Relaxed surfaces of Sm2FeGe4 (Amm2)

Miller indices refer to the conventional cell with roughly a = 4.1 Å, b = 4.2 Å, c = 16.1 Å. A slab's termination, or an adsorbate's site, needn't be the most stable one. Unless it was free, the lattice is the bulk crystal's, which may come from another functional.

A (001) slab (2 Fe, 8 Ge and 4 Sm atoms, net moment 1.4 μB), relaxed in PBEsol with the first 4 atoms held:
14
Lattice="4.1195 0 0 0 4.2078 0 0 0 29.4034" pbc="T T F"
Sm 0 0 13.198
Ge 2.06 2.104 13.851
Ge 0 2.104 15.553
Sm 2.06 0 16.42
Ge 0 0 7.767
Sm 2.06 2.104 8.466
Fe 0 0 10.022
Ge 2.06 0 10.98
Ge 0 2.104 10.97
Fe 0 2.104 17.895
Ge 0 0 18.777
Ge 2.06 2.104 18.801
Ge 2.06 0 20.844
Sm 0 2.104 20.974

A (100) slab (6 Fe, 24 Ge and 12 Sm atoms), relaxed in PBEsol:
42
Lattice="4.2078 0 0 0 15.6451 0 0 0 27.8186" pbc="T T F"
Ge 0 13.38 7.357
Ge 2.104 14.733 7.676
Sm 2.104 11.393 8.009
Ge 0 5.724 9.612
Fe 0 12.558 9.649
Sm 0 0.144 9.684
Ge 0 10.198 9.741
Ge 2.104 2.411 9.83
Fe 2.104 4.725 9.883
Sm 2.104 7.918 9.9
Ge 2.104 13.569 9.995
Ge 0 13.658 11.747
Sm 0 3.427 11.846
Sm 2.104 11.191 11.847
Ge 2.104 0.91 11.853
Ge 2.104 5.79 11.89
Ge 0 8.649 11.881
Fe 0 12.673 13.842
Ge 2.104 13.607 13.829
Sm 0 0.165 13.881
Ge 2.104 2.537 13.925
Sm 2.104 7.988 13.937
Ge 0 10.359 13.893
Fe 2.104 4.851 13.976
Ge 0 5.785 13.988
Ge 2.104 0.827 15.937
Ge 0 13.612 15.928
Sm 0 3.368 15.971
Ge 0 8.732 15.964
Sm 2.104 11.249 15.971
Ge 2.104 5.836 16.071
Ge 0 5.746 17.823
Sm 0 0.095 17.917
Fe 0 12.547 17.935
Ge 0 10.233 17.988
Ge 2.104 2.375 18.076
Sm 2.104 7.967 18.134
Fe 2.104 4.736 18.168
Ge 2.104 13.546 18.205
Sm 0 3.57 19.808
Ge 0 6.91 20.142
Ge 2.104 5.557 20.461

A (113) slab (8 Fe, 32 Ge and 16 Sm atoms), relaxed in PBEsol with the first 28 atoms held:
56
Lattice="5.8886 0 0 2.7571 17.9654 0 0 0 24.2779" pbc="T T F"
Ge 3.131 4.571 10.293
Ge 4.51 13.553 10.293
Sm 4.635 1.797 10.418
Sm 6.013 10.78 10.418
Ge 1.628 8.142 10.619
Ge 4.572 8.152 10.625
Ge 3.007 17.124 10.619
Ge 5.951 17.134 10.625
Ge 1.691 2.365 10.739
Sm 6.076 5.326 10.72
Ge 3.069 11.348 10.739
Sm 7.454 14.309 10.72
Fe 3.131 6.568 11.421
Fe 4.51 15.551 11.421
Ge 6.138 3.124 12.857
Ge 7.517 12.106 12.857
Sm 1.753 0.35 12.981
Sm 3.131 9.333 12.981
Ge 1.691 6.705 13.188
Ge 4.635 6.695 13.183
Ge 3.069 15.687 13.188
Ge 6.013 15.678 13.183
Ge 4.697 0.918 13.302
Sm 3.194 3.879 13.283
Ge 6.076 9.901 13.302
Sm 4.572 12.862 13.283
Fe 6.138 5.121 13.984
Fe 7.517 14.104 13.984
Ge 6.143 5.905 7.775
Ge 7.521 14.888 7.775
Sm 1.574 3.19 7.925
Sm 2.953 12.172 7.925
Ge 0.415 0.485 8.159
Ge 2.96 0.513 8.228
Ge 4.544 3.959 8.203
Ge 1.793 9.468 8.159
Ge 4.339 9.496 8.228
Ge 5.923 12.942 8.203
Sm 3.098 6.695 8.257
Sm 4.476 15.678 8.257
Fe 6.029 7.985 8.749
Fe 7.408 16.968 8.749
Ge 3.23 1.515 15.446
Ge 4.609 10.497 15.446
Sm 6.118 7.882 15.457
Sm 7.496 16.865 15.457
Ge 3.159 7.538 15.572
Ge 4.538 16.521 15.572
Sm 6.167 2.657 15.714
Sm 7.545 11.64 15.714
Ge 1.774 5.248 15.79
Ge 4.606 5.286 15.789
Ge 3.153 14.231 15.79
Ge 5.985 14.268 15.789
Fe 3.211 3.554 16.444
Fe 4.589 12.537 16.444

A (115) slab (10 Fe, 40 Ge and 20 Sm atoms), relaxed in PBEsol with the first 28 atoms held:
70
Lattice="5.8886 0 0 2.6324 21.4801 0 0 0 26.0861" pbc="T T F"
Ge 4.635 2.776 11.043
Ge 3.007 13.516 11.043
Ge 1.691 2.784 11.05
Ge 5.951 13.524 11.05
Fe 0.25 1.056 11.446
Fe 4.51 11.796 11.446
Sm 3.131 5.385 11.477
Sm 7.392 16.125 11.477
Ge 6.076 5.861 11.924
Ge 4.448 16.601 11.924
Ge 1.628 8.108 12.018
Ge 5.889 18.849 12.018
Sm 4.572 8.74 12.612
Sm 2.944 19.48 12.612
Ge 1.753 0.759 13.187
Ge 4.697 0.767 13.194
Ge 3.069 11.507 13.194
Ge 6.013 11.499 13.187
Sm 6.138 3.368 13.621
Fe 1.628 9.779 13.59
Sm 4.51 14.108 13.621
Fe 5.889 20.519 13.59
Ge 3.194 3.844 14.068
Ge 7.454 14.584 14.068
Ge 4.635 6.092 14.162
Ge 3.007 16.832 14.162
Sm 1.691 6.723 14.756
Sm 5.951 17.463 14.756
Ge 3.248 1.317 7.84
Ge 1.62 12.057 7.84
Sm 0.288 1.831 8.48
Sm 4.548 12.571 8.48
Ge 1.468 4.647 8.996
Ge 4.858 4.575 9.016
Ge 3.23 15.315 9.016
Ge 5.729 15.387 8.996
Fe 3.141 3.051 9.196
Fe 7.402 13.791 9.196
Sm 5.946 7.336 9.386
Sm 4.318 18.076 9.386
Ge 3.019 8.011 9.855
Ge 4.606 10.014 9.946
Ge 7.28 18.751 9.855
Ge 2.978 20.754 9.946
Sm 1.597 10.696 10.48
Sm 5.857 21.436 10.48
Ge 3.087 9.429 15.35
Ge 6.108 9.417 15.355
Ge 4.479 20.157 15.355
Ge 7.347 20.169 15.35
Sm 3.249 1.321 15.774
Fe 4.606 7.744 15.773
Sm 1.621 12.061 15.774
Fe 2.978 18.484 15.773
Ge 0.272 1.84 16.191
Ge 4.532 12.58 16.191
Ge 1.749 3.93 16.315
Ge 6.01 14.67 16.315
Sm 4.696 4.912 16.833
Sm 3.068 15.652 16.833
Ge 3.081 7.481 17.544
Ge 6.167 7.485 17.537
Ge 4.539 18.225 17.537
Ge 7.342 18.221 17.544
Fe 1.682 5.637 17.833
Ge 1.667 9.703 17.806
Sm 4.609 10.122 17.778
Fe 5.943 16.377 17.833
Ge 5.928 20.443 17.806
Sm 2.981 20.862 17.778
